Relaxed structures: P63/mmc MoSe2(0001) on Fm-3m Ba2MgWO6(111)

6 cells of MoSe2(0001) on 2 of Ba2MgWO6(111), with [1-100] along [1-10]; the film is strained by −0.4% and −0.4% in the plane and +0.6% along its normal. The learned potential PET-MAD placed the film on the substrate, for up to three pairs of terminations. DFT then relaxed up to 6 Å on each side of the interface, with the rest of the substrate held and the rest of the film rigid, and the same atoms of each slab alone.

The interface (16 Ba, 8 Mg, 24 Mo, 48 O, 48 Se and 8 W atoms), relaxed in r2SCAN+rVV10:
152
Lattice="-2.8552 4.9454 0 -8.5656 -4.9454 0 0 0 57.6" pbc="T T F"
Mg -2.86 -1.651 7.219
O -2.859 0.101 7.781
O -7.217 2.425 7.839
O -4.197 2.421 7.787
Ba -11.287 0.075 7.865
O -1.51 2.428 7.938
O -7.057 -2.514 7.998
Ba -5.851 -0.082 7.986
O -8.562 0.088 7.999
W -5.747 -3.318 9
W -2.816 1.67 8.951
O -5.668 -1.701 10.146
Ba -8.557 -1.644 10.144
O -4.236 0.848 10.064
O -1.504 0.822 10.081
O -7.161 0.884 10.145
O -2.892 3.225 10.085
O -9.939 0.855 10.163
Ba -5.729 3.285 10.302
Mg -5.711 0 11.339
Mg -8.564 -4.945 11.353
Ba -5.71 -3.297 12.526
Ba -2.855 1.649 12.526
O -8.566 -3.224 12.577
O -9.93 -0.86 12.577
O -7.201 -0.86 12.577
O -4.22 -0.86 12.577
O -1.49 -0.861 12.577
O -5.71 1.721 12.577
W -8.566 -1.648 13.691
W -2.855 -1.648 13.691
O -9.93 -2.436 14.806
O -7.201 -2.436 14.806
O -4.22 -2.436 14.806
O -8.566 -0.072 14.806
O -2.855 -0.072 14.806
O -4.346 2.509 14.806
Ba -5.71 0 14.857
Ba 0 0 14.857
Mg -5.71 -3.297 16.023
Mg -2.855 1.649 16.023
O -7.201 -4.157 17.24
Ba -8.566 -1.648 17.188
O -5.71 -1.576 17.24
Ba -2.855 -1.648 17.188
O -7.075 0.788 17.24
O -4.346 0.788 17.24
O -1.365 0.788 17.24
O -2.855 3.369 17.24
W -5.71 0 18.354
W 0 0 18.354
O -8.566 -3.369 19.468
Ba -5.71 -3.297 19.52
O -10.056 -0.788 19.468
O -7.075 -0.788 19.468
O -4.346 -0.788 19.468
O -1.365 -0.788 19.468
O -5.71 1.576 19.468
Ba -2.855 1.649 19.52
Mg -8.569 -1.652 20.685
Mg -2.853 -1.647 20.698
Ba -5.691 0.014 21.773
O -7.09 -2.528 21.945
O -2.854 0.057 21.893
O -4.259 2.401 21.904
O -1.494 2.468 21.9
Ba -2.865 4.935 21.905
O -4.354 -2.467 21.952
O -8.499 0.071 21.959
W -5.743 -3.305 23.086
W -2.821 1.659 23.067
Ba -5.6 3.358 24.043
Ba -8.668 -1.703 24.129
O -9.836 0.805 24.14
O -1.481 0.9 24.075
O -2.922 3.181 24.096
O -5.834 -1.693 24.182
O -4.194 0.777 24.157
O -7.141 1.001 24.212
Mg -5.719 0.018 24.933
Se -7.606 -3.312 27.269
Se -4.741 -1.659 27.289
Se -7.622 -0.016 27.293
Se -1.889 -0.001 27.272
Se -4.745 1.657 27.295
Se -1.899 3.284 27.276
Mo -11.41 -0.009 28.936
Mo -8.565 1.644 28.939
Mo -2.839 1.637 28.941
Mo -8.56 -1.67 28.95
Mo -5.704 -0.006 28.95
Mo -5.699 3.302 28.956
Se -7.605 -3.311 30.606
Se -4.754 -1.655 30.608
Se -7.611 -0.008 30.603
Se -1.887 -0.002 30.609
Se -4.747 1.642 30.606
Se -1.897 3.287 30.605
Se -8.556 -1.657 33.838
Se -11.411 -0.009 33.838
Se -5.701 -0.009 33.838
Se -8.556 1.64 33.838
Se -2.846 1.64 33.838
Se -5.701 3.288 33.838
Mo -7.605 -3.306 35.502
Mo -10.46 -1.657 35.502
Mo -4.75 -1.657 35.502
Mo -7.605 -0.009 35.502
Mo -1.895 -0.009 35.502
Mo -4.75 1.64 35.502
Se -8.557 -1.657 37.166
Se -11.412 -0.008 37.166
Se -5.702 -0.008 37.166
Se -8.557 1.64 37.166
Se -2.846 1.64 37.166
Se -5.702 3.288 37.166
Se -7.602 -3.31 40.434
Se -10.457 -1.661 40.434
Se -4.747 -1.661 40.434
Se -7.602 -0.013 40.434
Se -1.892 -0.013 40.434
Se -4.747 1.636 40.434
Mo -8.553 -1.662 42.097
Mo -11.408 -0.013 42.097
Mo -5.698 -0.013 42.097
Mo -8.553 1.635 42.097
Mo -2.842 1.635 42.097
Mo -5.698 3.284 42.097
Se -7.601 -3.311 43.761
Se -10.456 -1.662 43.761
Se -4.746 -1.662 43.761
Se -7.601 -0.014 43.761
Se -1.89 -0.014 43.761
Se -4.746 1.635 43.761
Se -8.547 -1.659 47.053
Se -11.403 -0.01 47.053
Se -5.692 -0.01 47.053
Se -8.547 1.638 47.053
Se -2.837 1.638 47.053
Se -5.692 3.286 47.053
Mo -7.596 -3.307 48.706
Mo -10.452 -1.658 48.706
Mo -4.741 -1.658 48.706
Mo -7.596 -0.01 48.706
Mo -1.886 -0.01 48.706
Mo -4.741 1.638 48.706
Se -8.547 -1.657 50.365
Se -11.402 -0.009 50.365
Se -5.691 -0.009 50.365
Se -8.547 1.639 50.365
Se -2.836 1.639 50.365
Se -5.691 3.288 50.365

The strained slab of P63/mmc MoSe2(0001) alone (24 Mo and 48 Se atoms), relaxed in r2SCAN+rVV10:
72
Lattice="-2.8552 4.9454 0 -8.5656 -4.9454 0 0 0 38.4" pbc="T T F"
Se -7.605 -3.297 7.651
Se -10.461 -1.649 7.651
Se -4.75 -1.649 7.651
Se -7.605 0 7.651
Se -1.895 0 7.651
Se -4.75 1.648 7.651
Mo -8.557 -1.649 9.311
Mo -11.412 0 9.311
Mo -5.702 0 9.311
Mo -8.557 1.648 9.311
Mo -2.847 1.648 9.311
Mo -5.702 3.297 9.311
Se -7.605 -3.297 10.972
Se -10.461 -1.649 10.972
Se -4.75 -1.649 10.972
Se -7.605 0 10.972
Se -1.895 0 10.973
Se -4.75 1.648 10.972
Se -8.554 -1.656 14.235
Se -11.409 -0.008 14.235
Se -5.699 -0.008 14.235
Se -8.554 1.64 14.235
Se -2.844 1.64 14.235
Se -5.699 3.289 14.235
Mo -7.603 -3.305 15.899
Mo -10.458 -1.657 15.899
Mo -4.748 -1.657 15.899
Mo -7.603 -0.008 15.899
Mo -1.893 -0.008 15.899
Mo -4.748 1.64 15.899
Se -8.555 -1.656 17.563
Se -11.41 -0.008 17.563
Se -5.7 -0.008 17.563
Se -8.555 1.641 17.563
Se -2.844 1.641 17.563
Se -5.7 3.289 17.563
Se -7.6 -3.309 20.831
Se -10.455 -1.66 20.831
Se -4.745 -1.66 20.831
Se -7.6 -0.012 20.831
Se -1.889 -0.012 20.831
Se -4.745 1.636 20.831
Mo -8.551 -1.661 22.494
Mo -11.406 -0.013 22.494
Mo -5.696 -0.013 22.494
Mo -8.551 1.636 22.494
Mo -2.84 1.636 22.494
Mo -5.696 3.284 22.494
Se -7.599 -3.31 24.158
Se -10.454 -1.662 24.158
Se -4.744 -1.662 24.158
Se -7.599 -0.013 24.158
Se -1.888 -0.013 24.158
Se -4.744 1.635 24.158
Se -8.545 -1.658 27.45
Se -11.4 -0.01 27.45
Se -5.69 -0.01 27.45
Se -8.545 1.639 27.45
Se -2.835 1.639 27.45
Se -5.69 3.287 27.45
Mo -7.594 -3.306 29.103
Mo -10.45 -1.658 29.103
Mo -4.739 -1.658 29.103
Mo -7.594 -0.009 29.103
Mo -1.884 -0.009 29.103
Mo -4.739 1.639 29.103
Se -8.544 -1.657 30.762
Se -11.4 -0.008 30.762
Se -5.689 -0.008 30.762
Se -8.544 1.64 30.762
Se -2.834 1.64 30.762
Se -5.689 3.289 30.762
